Relaxed point defects in Li3PoF (Pm-3m)

Each is one defect in a periodic cell, named by the atoms that it adds and removes. Nearby atoms may have rearranged, and its site needn't be the most stable one. Unless it was free, the lattice is the bulk crystal's, which may come from another functional.

One interstitial H atom (F10HLi30Po10, charge +1), loosely relaxed in r2SCAN+rVV10:
51
Lattice="-8.5376 0 -4.2688 0 -8.5376 -4.2688 -4.2688 0 8.5376" pbc="T T T"
Li -8.532 -6.411 -6.416
Li -6.406 -6.427 -4.281
Li -2.127 -6.429 -4.271
Po -8.645 -4.27 -4.274
Po -4.278 -4.272 -4.268
Li -4.249 -6.44 -2.183
F -2.14 -6.4 -2.159
Li -6.443 -4.286 -2.239
Li -2.085 -4.27 -2.241
Li -8.546 -2.111 -2.151
Li -4.26 -2.106 -2.184
F -10.669 -6.411 -2.129
Li -8.539 -6.436 -2.149
F -6.401 -6.373 -2.137
Li -10.633 -4.272 -2.082
F -6.396 -2.173 -2.133
Li -6.401 0.001 -2.143
Po -4.269 -8.521 -0.003
Li -10.68 -6.456 0.006
Li -6.427 -6.5 0.015
Li -2.088 -6.507 -0.006
Po -8.511 -4.267 -0.002
H -6.179 -4.274 -0.008
Po -4.204 -4.274 -0.006
Li -10.684 -2.079 0.012
Li -6.421 -2.045 -0.011
Li -2.09 -2.038 -0.016
Po -8.531 -0.008 -0.004
Po -4.266 -0.013 -0.014
F -10.667 -6.382 2.134
F -6.387 -6.377 2.114
F -10.673 -2.158 2.134
F -6.384 -2.166 2.12
F -2.133 -2.129 2.135
Li -10.665 -0.01 2.147
Li -6.397 -0.005 2.129
Li -2.128 -0.002 2.122
Li -8.55 -6.417 2.153
Li -4.247 -6.445 2.169
Li -10.697 -4.268 2.17
Li -6.412 -4.262 2.234
Li -8.541 -2.125 2.153
Li -4.246 -2.093 2.166
Po -4.22 -4.267 4.252
Li -10.675 -2.121 4.265
Li -6.394 -2.111 4.273
Po -12.798 -0.008 4.267
Po -8.534 -0.004 4.262
F -6.407 -2.149 6.384
Li -4.267 -2.13 6.394
Li -6.398 0 6.393

One interstitial H atom (F10HLi30Po10, atomic moments summing to 0.5 μB), relaxed in r2SCAN+rVV10:
51
Lattice="-8.5376 0 -4.2688 0 -8.5376 -4.2688 -4.2688 0 8.5376" pbc="T T T"
Li -8.891 -6.486 -6.4
H -7.624 -5.178 -6.4
Li -6.429 -6.36 -4.662
Po -8.527 -8.492 -4.29
Po -0.021 -8.508 -4.235
Po -8.567 -4.229 -4.22
Li -6.416 -2.086 -4.236
Li -6.401 -8.317 -2.177
F -10.704 -6.407 -2.229
Li -10.689 -8.497 -2.114
Li -8.596 -6.386 -2.119
Li -4.306 -6.356 -2.147
F -2.232 -6.332 -2.129
Li -6.412 -4.305 -2.137
Li -2.201 -4.213 -2.131
Li -8.634 -2.113 -2.085
F -6.354 -2.131 -2.124
Li -4.265 -2.148 -2.142
F -2.156 -2.135 -2.111
Li -6.328 -0.129 -2.125
F -6.396 -6.353 -2.004
Po -4.302 -8.536 0.001
Li -6.402 -6.393 -0.004
Li -2.214 -6.394 0.044
Po -8.592 -4.26 0.009
Po -4.281 -4.263 0.013
Li -10.717 -2.071 -0.014
Li -6.387 -2.141 -0.016
Li -2.174 -2.13 0.018
Po -4.242 -0.033 0.05
Li -10.695 -6.412 0.337
F -10.268 -6.819 2.113
Li -8.424 -6.499 2.108
F -6.427 -6.429 2.129
Li -6.439 -4.253 2.09
Li -10.582 -3.921 2.13
F -6.408 -2.203 2.077
Li -8.371 -2.055 2.095
Li -4.335 -2.124 2.108
F -10.783 -2.048 2.126
Li -4.269 -6.426 2.155
Li -2.189 -4.346 2.186
F -2.141 -2.104 2.199
Li -2.22 -0.098 2.15
Li -6.469 -6.4 4.233
Po -8.579 -4.267 4.235
Po -4.324 -4.26 4.245
Li -6.426 -2.111 4.2
Po -8.498 -0.047 4.204
Li -4.325 -2.078 6.415
Li -6.414 -0.035 6.4

One interstitial H atom (F20HLi60Po20, charge -1), relaxed in r2SCAN+rVV10:
101
Lattice="4.2688 8.5376 8.5376 8.5376 -4.2688 8.5376 4.2688 8.5376 -8.5376" pbc="T T T"
Li 6.356 10.717 -4.966
Po 4.33 8.557 -4.317
Li 6.433 6.367 -4.196
Li 6.413 8.653 -2.179
Li 8.45 10.675 -2.204
Li 6.387 12.71 -2.169
Li 2.121 4.138 -2.099
Li 6.353 4.263 -2.095
F 6.362 6.332 -2.103
Li 4.271 6.401 -2.134
Li 8.558 6.37 -2.109
F 6.4 10.673 -1.983
Po 0.057 0.02 0.047
Po 4.196 4.243 0.048
Po 8.537 4.264 0.013
Li 6.389 6.401 -0.042
Li 10.668 6.411 -0.035
Po 4.273 8.519 0.003
Po 8.513 8.539 0.007
Li 6.399 10.674 0.007
Po 8.535 12.826 0
Li 2.093 2.171 0.694
Li 2.232 -0.309 2.136
F 2.896 1.355 2.136
Li 4.55 2.029 2.136
F 6.455 2.108 2.133
Li 8.521 2.107 2.136
F 10.682 2.152 2.13
Li 10.675 4.214 2.136
Li 6.412 4.297 2.133
Li 4.348 6.399 2.131
F 6.387 6.384 2.133
Li 8.552 6.424 2.132
F 10.615 6.45 2.13
Li 12.531 6.608 2.131
Li 6.416 8.549 2.131
Li 10.605 8.656 2.134
F 6.4 10.675 2.135
Li 8.541 10.702 2.133
F 10.626 10.719 2.136
Li 10.665 12.839 2.134
Li 8.46 14.924 2.138
F 10.761 14.863 2.15
Po 4.201 4.242 4.217
Po 8.557 0.001 4.263
Li 6.402 2.111 4.327
Li 10.683 2.128 4.324
Po 8.535 4.269 4.252
Li 6.388 6.402 4.313
Li 10.671 6.412 4.302
Po 4.272 8.515 4.266
Po 8.517 8.536 4.26
Li 6.4 10.667 4.258
Li 10.634 10.712 4.35
Po 8.526 12.823 4.272
Po 12.803 12.801 4.295
Po 4.392 -0.131 4.39
Po 12.696 8.65 4.366
F 6.353 2.228 6.345
F 10.742 6.306 6.329
Li 12.87 6.399 6.338
F 6.398 10.666 6.251
Li 6.405 -0.016 6.411
Li 8.516 2.162 6.385
F 10.698 2.198 6.377
Li 6.352 4.262 6.357
Li 10.723 4.269 6.359
F 6.366 6.345 6.374
Li 4.262 6.399 6.398
Li 8.564 6.372 6.374
Li 10.674 8.526 6.395
Li 6.416 8.637 6.439
Li 12.791 10.697 6.419
F 14.966 10.715 6.427
Li 14.989 12.806 6.447
F 6.469 -2.234 6.476
Li 8.607 -2.149 6.467
Li 8.464 10.666 6.469
F 10.615 10.757 6.461
Po 8.427 0.114 8.434
Li 6.362 2.177 8.447
Li 6.431 6.369 8.446
Po 8.658 8.403 8.417
Li 10.641 2.171 8.465
Po 8.534 4.271 8.515
Li 10.709 6.359 8.461
Po 12.826 8.536 8.541
Li 10.671 10.649 8.482
Li 14.951 10.663 8.492
H 9.876 -1.331 10.668
Li 10.469 0.295 10.666
Li 8.44 2.208 10.672
F 10.568 2.212 10.674
Li 10.67 4.239 10.672
Li 8.618 6.348 10.674
F 10.719 6.353 10.668
Li 12.793 6.372 10.673
Li 10.713 8.418 10.674
Li 14.922 8.525 10.674
Li 10.64 2.168 12.856
Li 10.71 6.357 12.892
